Relaxed structures: La5B2N4O2

One point defect at a time was put into La5B2N4O2: B vacancy; O vacancy; La vacancy (6-fold site). The perfect cell has 26 atoms. Its lattice was held, and the atoms relaxed.

A neutral B vacancy in La5B2N4O2 (P-1), 26-atom cell, relaxed in r2SCAN:
25
Lattice="6.2485 1.8254 0.011 0 7.3015 0 3.6619 -1.8254 8.6776" pbc="T T T"
La 6.236 5.46 0.091
O 1.751 1.774 0.663
O 1.735 5.483 0.662
La 3.379 7.195 1.551
La 3.403 3.65 1.655
N 5.265 1.958 2.215
N 5.237 5.475 2.303
B 4.372 1.639 3.265
La 6.834 3.626 3.387
La 6.796 7.34 3.4
N 3.03 5.454 3.536
N 3.038 2.007 3.551
B 4.511 5.47 3.598
N 7.137 1.828 5.083
B 5.397 5.435 5.128
N 6.907 5.465 5.166
La 3.26 0.076 5.323
La 3.101 3.653 5.476
N 4.686 5.457 6.464
N 4.516 1.901 6.653
La 6.411 3.516 6.92
La 6.456 0.081 6.952
O 8.106 1.785 8.078
O 8.192 5.526 8.066
La 3.676 -1.808 8.64

A neutral B vacancy in La5B2N4O2 (P-1), 26-atom cell, relaxed in PBEsol (doubtful: it relaxed to a cell whose proportions differ from the given one's by over 8%):
25
Lattice="6.1974 1.8009 0.0097 0 7.2033 0 3.6302 -1.8008 8.6105" pbc="T T T"
La 6.192 5.385 0.089
O 1.746 1.759 0.662
O 1.731 5.405 0.652
La 3.357 7.118 1.541
La 3.374 3.605 1.631
N 5.234 1.895 2.212
N 5.186 5.404 2.272
B 4.343 1.66 3.267
La 6.77 3.584 3.347
La 6.764 7.225 3.347
N 3.001 1.936 3.548
N 2.984 5.392 3.503
B 4.461 5.405 3.563
N 7.049 1.801 5.046
B 5.35 5.368 5.09
N 6.849 5.392 5.119
La 3.193 0.055 5.323
La 3.078 3.604 5.444
N 4.649 5.387 6.418
N 4.471 1.881 6.577
La 6.4 0.082 6.893
La 6.373 3.481 6.878
O 8.059 1.761 7.99
O 8.131 5.449 7.981
La 3.655 5.412 8.582

A neutral O vacancy in La5B2N4O2 (P-1), 26-atom cell, relaxed in r2SCAN:
25
Lattice="6.2485 1.8254 0.011 0 7.3015 0 3.6619 -1.8254 8.6776" pbc="T T T"
La 0.053 3.692 0.022
La 0.04 7.261 0.027
O 1.728 1.821 0.691
O 1.763 5.482 0.695
La 3.441 7.301 1.627
La 3.367 3.65 1.704
N 5.241 1.821 2.258
N 5.241 5.48 2.26
La 6.805 3.651 3.285
La 6.809 7.302 3.309
N 3.026 1.827 3.538
N 3.021 5.475 3.534
B 4.518 1.827 3.563
B 4.51 5.475 3.562
B 5.402 1.833 5.124
B 5.391 5.469 5.113
N 6.883 5.472 5.141
N 6.895 1.828 5.178
La 3.121 0.002 5.332
La 3.087 3.649 5.409
N 4.664 1.84 6.427
N 4.672 5.46 6.435
La 6.421 -0.024 7.013
La 6.443 3.676 7.006
O 8.195 5.476 8.004

A neutral O vacancy in La5B2N4O2 (P-1), 26-atom cell, relaxed in PBEsol (doubtful: it relaxed to a cell whose proportions differ from the given one's by over 8%):
25
Lattice="6.1974 1.8009 0.0097 0 7.2033 0 3.6302 -1.8008 8.6105" pbc="T T T"
La 0.053 3.642 0.021
La 0.044 7.164 0.029
O 1.706 1.798 0.692
O 1.732 5.407 0.687
La 3.408 7.203 1.612
La 3.323 3.6 1.692
N 5.196 1.802 2.227
N 5.196 5.401 2.229
La 6.743 3.601 3.262
La 6.742 7.204 3.284
N 2.987 1.805 3.503
B 4.478 1.804 3.531
N 2.98 5.399 3.495
B 4.468 5.4 3.528
B 5.363 1.808 5.089
N 6.856 1.803 5.149
B 5.35 5.395 5.077
N 6.84 5.399 5.107
La 3.109 0.001 5.281
La 3.068 3.6 5.367
N 4.626 1.814 6.388
N 4.637 5.387 6.398
La 6.376 -0.024 6.962
La 6.395 3.627 6.954
O 8.132 5.404 7.936

A neutral La vacancy (6-fold site) in La5B2N4O2 (P-1), 26-atom cell, relaxed in r2SCAN:
{"group": "P-1", "cell": {"a": 6.51, "b": 7.302, "c": 9.594, "alpha": 100.97, "beta": 108.33, "gamma": 106.28}, "sites": [["B", "2i", 0.4713, 0.7678, 0.5823], ["B", "2i", 0.4892, 0.2662, 0.5931], ["La", "1c", 0, 0.5, 0], ["La", "2i", 0.1215, 0.8771, 0.3681], ["La", "2i", 0.1311, 0.3708, 0.3779], ["La", "2i", 0.4416, 0.0572, 0.8136], ["La", "2i", 0.4527, 0.5692, 0.8155], ["N", "2i", 0.2346, 0.7072, 0.5843], ["N", "2i", 0.2503, 0.2065, 0.5906], ["N", "2i", 0.3079, 0.6454, 0.255], ["N", "2i", 0.3218, 0.1414, 0.2715], ["O", "2i", 0.2466, 0.3286, 0.9171], ["O", "2i", 0.2734, 0.7743, 0.9261]]}

A neutral La vacancy (6-fold site) in La5B2N4O2 (P-1), 26-atom cell, relaxed in PBEsol (doubtful: it relaxed to a cell whose proportions differ from the given one's by over 8%):
{"group": "P-1", "cell": {"a": 6.454, "b": 7.203, "c": 9.516, "alpha": 100.91, "beta": 108.35, "gamma": 106.2}, "sites": [["B", "2i", 0.4714, 0.7684, 0.5832], ["B", "2i", 0.4885, 0.2658, 0.5931], ["La", "1c", 0, 0.5, 0], ["La", "2i", 0.1224, 0.8771, 0.3684], ["La", "2i", 0.132, 0.3715, 0.3776], ["La", "2i", 0.4386, 0.0578, 0.8139], ["La", "2i", 0.4508, 0.5688, 0.815], ["N", "2i", 0.2332, 0.7071, 0.5854], ["N", "2i", 0.248, 0.206, 0.5905], ["N", "2i", 0.3082, 0.6457, 0.2541], ["N", "2i", 0.32, 0.1407, 0.2699], ["O", "2i", 0.2472, 0.3268, 0.917], ["O", "2i", 0.272, 0.7742, 0.9267]]}
